Relaxed structures: Fm-3m CaO(100) on R-3m RbLuO2(0001)

5 cells of CaO(100) on 6 of RbLuO2(0001), with [011] along [11-20]; the film is strained by +3.2% and −0.7% in the plane and −0.4% along its normal. The learned potential PET-MAD placed the film on the substrate, for up to three pairs of terminations. DFT then relaxed up to 6 Å on each side of the interface, with the rest of the substrate held and the rest of the film rigid, and the same atoms of each slab alone.

The interface (40 Ca, 18 Lu, 76 O and 18 Rb atoms), relaxed in r2SCAN+rVV10:
152
Lattice="-1.6832 2.9154 0 -15.149 -8.7463 0 0 0 53.76" pbc="T T F"
Rb -13.558 -5.886 7.431
Rb -8.508 -2.971 7.431
Rb -3.459 -0.055 7.431
O -11.836 -6.832 9.31
O -6.786 -3.917 9.31
O -1.737 -1.001 9.31
O -15.113 -6.78 9.391
O -10.064 -3.865 9.391
O -5.014 -0.95 9.391
Lu -11.774 -4.853 10.39
Lu -6.725 -1.937 10.39
Lu -1.675 0.978 10.39
Lu -13.481 -7.782 10.495
Lu -8.432 -4.866 10.495
Lu -3.382 -1.951 10.495
O -13.451 -5.821 11.619
O -10.126 -5.846 11.582
O -8.401 -2.906 11.619
O -5.076 -2.93 11.582
O -3.351 0.01 11.619
O -0.026 -0.015 11.582
Rb -15.149 -6.803 13.668
Rb -11.783 -6.803 13.668
Rb -10.099 -3.887 13.668
Rb -6.733 -3.887 13.668
Rb -5.05 -0.972 13.668
Rb -1.683 -0.972 13.668
O -13.466 -7.774 15.779
O -11.783 -4.859 15.779
O -8.416 -4.859 15.779
O -6.733 -1.944 15.779
O -3.366 -1.944 15.779
O -1.683 0.972 15.779
Lu -13.466 -5.831 16.89
Lu -10.099 -5.831 16.89
Lu -8.416 -2.915 16.89
Lu -5.05 -2.915 16.89
Lu -3.366 0 16.89
Lu 0 0 16.89
O -15.149 -6.803 18.002
O -11.783 -6.803 18.002
O -10.099 -3.887 18.002
O -6.733 -3.887 18.002
O -5.05 -0.972 18.002
O -1.683 -0.972 18.002
Rb -13.466 -7.774 20.113
Rb -11.783 -4.859 20.113
Rb -8.416 -4.859 20.113
Rb -6.733 -1.944 20.113
Rb -3.366 -1.944 20.113
Rb -1.683 0.972 20.113
O -16.806 -5.817 22.243
O -13.491 -5.848 22.2
O -11.755 -2.902 22.248
O -8.439 -2.931 22.206
O -3.39 -0.015 22.202
O -6.705 0.014 22.253
Lu -13.454 -3.883 23.275
Lu -8.406 -0.969 23.28
Lu -3.357 1.947 23.272
Lu -15.166 -6.814 23.391
Lu -10.116 -3.9 23.402
Lu -5.066 -0.984 23.405
O -11.83 -4.889 24.383
O -6.775 -1.971 24.39
O -1.724 0.946 24.383
O -15.099 -4.832 24.473
O -10.047 -1.917 24.478
O -4.99 1.005 24.477
Rb -13.385 -5.783 26.266
Rb -8.311 -2.86 26.28
Rb -3.242 0.074 26.27
Ca -15.852 -7.287 29.649
Ca -12.812 -5.532 29.722
O -15.17 -4.949 29.693
Ca -9.811 -3.797 29.676
O -12.156 -3.208 29.732
Ca -6.746 -2.028 29.678
O -9.12 -1.454 29.667
Ca -3.745 -0.296 29.72
O -6.085 0.297 29.733
O -3.07 2.037 29.69
O -15.853 -7.287 32.004
O -12.826 -5.538 32.029
Ca -15.186 -4.958 32.025
O -9.79 -3.785 32.013
Ca -12.146 -3.202 32.041
O -6.768 -2.04 32.014
Ca -9.121 -1.455 32.015
O -3.732 -0.288 32.028
Ca -6.095 0.292 32.041
Ca -3.054 2.047 32.024
Ca -15.853 -7.286 34.401
Ca -12.823 -5.537 34.401
O -15.18 -4.954 34.401
Ca -9.794 -3.788 34.401
O -12.15 -3.205 34.401
Ca -6.764 -2.039 34.401
O -9.12 -1.455 34.401
Ca -3.734 -0.289 34.401
O -6.091 0.294 34.401
O -3.061 2.043 34.401
O -15.853 -7.286 36.787
O -12.823 -5.537 36.787
Ca -15.18 -4.954 36.787
O -9.794 -3.788 36.787
Ca -12.15 -3.205 36.787
O -6.764 -2.039 36.787
Ca -9.12 -1.455 36.787
O -3.734 -0.289 36.787
Ca -6.091 0.294 36.787
Ca -3.061 2.043 36.787
Ca -15.853 -7.286 39.174
Ca -12.823 -5.537 39.174
O -15.18 -4.954 39.174
Ca -9.794 -3.788 39.174
O -12.15 -3.205 39.174
Ca -6.764 -2.039 39.174
O -9.12 -1.455 39.174
Ca -3.734 -0.289 39.174
O -6.091 0.294 39.174
O -3.061 2.043 39.174
O -15.853 -7.286 41.561
O -12.823 -5.537 41.561
Ca -15.18 -4.954 41.561
O -9.794 -3.788 41.561
Ca -12.15 -3.205 41.561
O -6.764 -2.039 41.561
Ca -9.12 -1.455 41.561
O -3.734 -0.289 41.561
Ca -6.091 0.294 41.561
Ca -3.061 2.043 41.561
Ca -15.852 -7.287 43.938
Ca -12.822 -5.538 43.938
O -15.182 -4.955 43.93
Ca -9.792 -3.789 43.938
O -12.152 -3.205 43.93
Ca -6.762 -2.039 43.938
O -9.122 -1.456 43.93
Ca -3.733 -0.29 43.938
O -6.093 0.293 43.93
O -3.063 2.042 43.93
O -15.854 -7.289 46.257
O -12.825 -5.54 46.257
Ca -15.179 -4.957 46.283
O -9.795 -3.791 46.257
Ca -12.149 -3.208 46.283
O -6.765 -2.042 46.257
Ca -9.12 -1.458 46.283
O -3.735 -0.292 46.257
Ca -6.09 0.291 46.283
Ca -3.06 2.04 46.283

The strained slab of Fm-3m CaO(100) alone (40 Ca and 40 O atoms), relaxed in r2SCAN+rVV10:
80
Lattice="-1.6832 2.9154 0 -15.149 -8.7463 0 0 0 30.24" pbc="T T F"
Ca -15.853 -7.284 6.826
Ca -12.823 -5.535 6.826
O -15.181 -4.952 6.845
Ca -9.793 -3.785 6.826
O -12.151 -3.202 6.845
Ca -6.764 -2.036 6.826
O -9.121 -1.453 6.845
Ca -3.734 -0.287 6.826
O -6.091 0.296 6.845
O -3.061 2.046 6.845
O -15.854 -7.283 9.158
O -12.824 -5.534 9.158
Ca -15.18 -4.951 9.168
O -9.794 -3.785 9.158
Ca -12.15 -3.202 9.168
O -6.764 -2.035 9.158
Ca -9.12 -1.453 9.168
O -3.734 -0.286 9.158
Ca -6.091 0.297 9.168
Ca -3.061 2.046 9.168
Ca -15.853 -7.283 11.541
Ca -12.824 -5.533 11.541
O -15.18 -4.95 11.541
Ca -9.794 -3.784 11.541
O -12.15 -3.201 11.541
Ca -6.764 -2.035 11.541
O -9.12 -1.452 11.541
Ca -3.734 -0.286 11.541
O -6.091 0.298 11.541
O -3.061 2.047 11.541
O -15.853 -7.283 13.927
O -12.824 -5.533 13.927
Ca -15.18 -4.95 13.927
O -9.794 -3.784 13.927
Ca -12.15 -3.201 13.927
O -6.764 -2.035 13.927
Ca -9.12 -1.452 13.927
O -3.734 -0.286 13.927
Ca -6.091 0.298 13.927
Ca -3.061 2.047 13.927
Ca -15.853 -7.283 16.314
Ca -12.824 -5.533 16.314
O -15.18 -4.95 16.314
Ca -9.794 -3.784 16.314
O -12.15 -3.201 16.314
Ca -6.764 -2.035 16.314
O -9.12 -1.452 16.314
Ca -3.734 -0.286 16.314
O -6.091 0.298 16.314
O -3.061 2.047 16.314
O -15.853 -7.283 18.701
O -12.824 -5.533 18.701
Ca -15.18 -4.95 18.701
O -9.794 -3.784 18.701
Ca -12.15 -3.201 18.701
O -6.764 -2.035 18.701
Ca -9.12 -1.452 18.701
O -3.734 -0.286 18.701
Ca -6.091 0.298 18.701
Ca -3.061 2.047 18.701
Ca -15.852 -7.283 21.078
Ca -12.822 -5.534 21.078
O -15.182 -4.951 21.07
Ca -9.792 -3.785 21.078
O -12.152 -3.202 21.07
Ca -6.763 -2.036 21.078
O -9.123 -1.452 21.07
Ca -3.733 -0.286 21.078
O -6.093 0.297 21.07
O -3.063 2.046 21.07
O -15.855 -7.286 23.397
O -12.825 -5.536 23.397
Ca -15.179 -4.953 23.424
O -9.795 -3.787 23.397
Ca -12.149 -3.204 23.424
O -6.765 -2.038 23.397
Ca -9.12 -1.455 23.424
O -3.735 -0.289 23.397
Ca -6.09 0.295 23.424
Ca -3.06 2.044 23.424
